Relaxed structures: P-3m1 ZrS2(0001) on P-3m1 CaMg2Bi2(0001)

7 cells of ZrS2(0001) on 4 of CaMg2Bi2(0001), with [41-50] along [11-20]; the film is strained by −2.7% and −2.7% in the plane and +2.5% along its normal. The learned potential PET-MAD placed the film on the substrate, for up to three pairs of terminations. DFT then relaxed up to 6 Å on each side of the interface, with the rest of the substrate held and the rest of the film rigid, and the same atoms of each slab alone.

The interface (24 Bi, 12 Ca, 24 Mg, 56 S and 28 Zr atoms), relaxed in r2SCAN+rVV10:
144
Lattice="9.4682 0 0 -4.7341 8.1997 0 0 0 57.6" pbc="T T F"
Mg 2.366 1.37 6.888
Mg 7.1 1.37 6.888
Mg -0.001 5.47 6.888
Mg 4.733 5.47 6.888
Bi 0.001 2.736 7.508
Bi 4.735 2.736 7.508
Bi -2.366 6.836 7.508
Bi 2.368 6.836 7.508
Ca 0.005 0.002 9.476
Ca 4.739 0.002 9.476
Ca -2.362 4.101 9.476
Ca 2.372 4.101 9.476
Bi 2.367 1.367 11.336
Bi 7.101 1.367 11.336
Bi 0 5.466 11.336
Bi 4.734 5.466 11.336
Mg 0 2.733 12.329
Mg 4.734 2.733 12.329
Mg -2.367 6.833 12.329
Mg 2.367 6.833 12.329
Mg 2.367 1.367 14.298
Mg 7.101 1.367 14.298
Mg 0 5.466 14.298
Mg 4.734 5.466 14.298
Bi 0 2.733 15.291
Bi 4.734 2.733 15.291
Bi -2.367 6.833 15.291
Bi 2.367 6.833 15.291
Ca 0 0 17.139
Ca 4.734 0 17.139
Ca -2.367 4.1 17.139
Ca 2.367 4.1 17.139
Bi 2.367 1.367 18.987
Bi 7.101 1.367 18.987
Bi 0 5.466 18.987
Bi 4.734 5.466 18.987
Mg 0 2.733 19.98
Mg 4.734 2.733 19.98
Mg -2.367 6.833 19.98
Mg 2.367 6.833 19.98
Mg 2.367 1.367 21.949
Mg 7.101 1.367 21.949
Mg 0 5.466 21.949
Mg 4.734 5.466 21.949
Bi -0.002 2.73 22.924
Bi 4.735 2.735 22.926
Bi -2.361 6.83 22.924
Bi 2.369 6.831 22.908
Ca 4.75 0.005 24.793
Ca -2.362 4.098 24.831
Ca 2.353 4.101 24.796
Ca 4.744 8.179 24.791
Bi 7.127 1.285 26.539
Bi 4.668 5.484 26.541
Bi 2.368 1.361 26.647
Bi 0.056 5.51 26.553
Mg 4.84 2.744 27.526
Mg -0.049 2.781 27.545
Mg -2.379 6.733 27.543
Mg 2.382 6.815 27.954
S 8.41 0.172 29.936
S 5.693 2.544 29.934
S -0.355 3.686 29.929
S 2.992 4.905 29.938
S -3.066 6.069 29.929
S 0.34 7.232 29.938
S 2.345 1.369 29.992
Zr 4.337 0.972 31.494
Zr 7.741 2.126 31.483
Zr 1.674 3.295 31.494
Zr 5.02 4.507 31.482
Zr -1.025 5.668 31.473
Zr 2.332 6.838 31.537
Zr -3.744 8.024 31.488
S 7.055 4.1 32.914
S 6.378 0.605 32.973
S 0.271 1.759 32.963
S 3.693 2.947 32.972
S 0.957 5.257 32.968
S 4.369 6.438 32.972
S -1.728 7.588 32.96
S 8.391 0.195 35.901
S 2.304 1.367 35.901
S 5.686 2.538 35.901
S -0.401 3.71 35.901
S 2.98 4.881 35.901
S -3.106 6.052 35.901
S 0.275 7.224 35.901
Zr 4.334 0.978 37.39
Zr 7.715 2.149 37.39
Zr 1.628 3.32 37.39
Zr 5.01 4.492 37.39
Zr -1.077 5.663 37.39
Zr 2.305 6.834 37.39
Zr -3.782 8.006 37.39
S 6.361 0.587 38.878
S 0.274 1.758 38.878
S 3.656 2.929 38.878
S 7.037 4.101 38.878
S 0.951 5.272 38.878
S 4.332 6.443 38.878
S -1.755 7.615 38.878
S 8.391 0.195 41.902
S 2.304 1.367 41.902
S 5.686 2.538 41.902
S -0.401 3.71 41.902
S 2.98 4.881 41.902
S -3.106 6.052 41.902
S 0.275 7.224 41.902
Zr 4.334 0.978 43.39
Zr 7.715 2.149 43.39
Zr 1.628 3.32 43.39
Zr 5.01 4.492 43.39
Zr -1.077 5.663 43.39
Zr 2.305 6.834 43.39
Zr -3.782 8.006 43.39
S 6.361 0.587 44.879
S 0.274 1.758 44.879
S 3.656 2.929 44.879
S 7.037 4.101 44.879
S 0.951 5.272 44.879
S 4.332 6.443 44.879
S -1.755 7.615 44.879
S 8.394 0.196 47.822
S 2.307 1.367 47.822
S 5.689 2.538 47.822
S -0.398 3.71 47.822
S 2.984 4.881 47.822
S -3.103 6.052 47.822
S 0.278 7.224 47.822
Zr 4.343 0.972 49.304
Zr 7.724 2.144 49.304
Zr 1.637 3.315 49.304
Zr 5.019 4.487 49.304
Zr -1.068 5.658 49.304
Zr 2.314 6.829 49.304
Zr -3.773 8.001 49.304
S 6.366 0.589 50.793
S 0.28 1.761 50.793
S 3.661 2.932 50.793
S 7.042 4.103 50.793
S 0.956 5.275 50.793
S 4.337 6.446 50.793
S -1.749 7.617 50.793

The strained slab of P-3m1 ZrS2(0001) alone (56 S and 28 Zr atoms), relaxed in r2SCAN+rVV10:
84
Lattice="9.4682 0 0 -4.7341 8.1997 0 0 0 34.56" pbc="T T F"
S 8.399 0.193 6.873
S 2.312 1.364 6.873
S 5.693 2.536 6.873
S -0.393 3.707 6.873
S 2.988 4.879 6.873
S -3.099 6.05 6.873
S 0.283 7.221 6.873
Zr 4.341 0.973 8.358
Zr 7.722 2.144 8.358
Zr 1.636 3.316 8.358
Zr 5.017 4.487 8.358
Zr -1.07 5.658 8.358
Zr 2.312 6.83 8.358
Zr -3.775 8.001 8.358
S 6.369 0.582 9.844
S 0.283 1.754 9.844
S 3.664 2.925 9.844
S 7.046 4.096 9.844
S 0.959 5.268 9.844
S 4.34 6.439 9.844
S -1.746 7.611 9.844
S 8.397 0.195 12.771
S 2.31 1.366 12.771
S 5.692 2.538 12.771
S -0.395 3.709 12.771
S 2.987 4.881 12.771
S -3.1 6.052 12.771
S 0.281 7.223 12.771
Zr 4.34 0.977 14.259
Zr 7.721 2.148 14.259
Zr 1.635 3.32 14.259
Zr 5.016 4.491 14.259
Zr -1.071 5.663 14.259
Zr 2.311 6.834 14.259
Zr -3.776 8.005 14.259
S 6.367 0.586 15.747
S 0.281 1.757 15.747
S 3.662 2.929 15.747
S 7.043 4.1 15.747
S 0.957 5.272 15.747
S 4.338 6.443 15.747
S -1.748 7.614 15.747
S 8.397 0.195 18.771
S 2.31 1.366 18.771
S 5.692 2.538 18.771
S -0.395 3.709 18.771
S 2.987 4.881 18.771
S -3.1 6.052 18.771
S 0.281 7.223 18.771
Zr 4.34 0.977 20.26
Zr 7.721 2.148 20.26
Zr 1.635 3.32 20.26
Zr 5.016 4.491 20.26
Zr -1.071 5.663 20.26
Zr 2.311 6.834 20.26
Zr -3.776 8.005 20.26
S 6.367 0.586 21.748
S 0.281 1.757 21.748
S 3.662 2.929 21.748
S 7.043 4.1 21.748
S 0.957 5.272 21.748
S 4.338 6.443 21.748
S -1.748 7.614 21.748
S 8.4 0.195 24.691
S 2.313 1.367 24.691
S 5.695 2.538 24.691
S -0.392 3.709 24.691
S 2.99 4.881 24.691
S -3.097 6.052 24.691
S 0.285 7.223 24.691
Zr 4.349 0.972 26.174
Zr 7.73 2.143 26.174
Zr 1.644 3.315 26.174
Zr 5.025 4.486 26.174
Zr -1.062 5.657 26.174
Zr 2.32 6.829 26.174
Zr -3.767 8 26.174
S 6.372 0.589 27.662
S 0.286 1.76 27.662
S 3.667 2.932 27.662
S 7.049 4.103 27.662
S 0.962 5.274 27.662
S 4.343 6.446 27.662
S -1.743 7.617 27.662
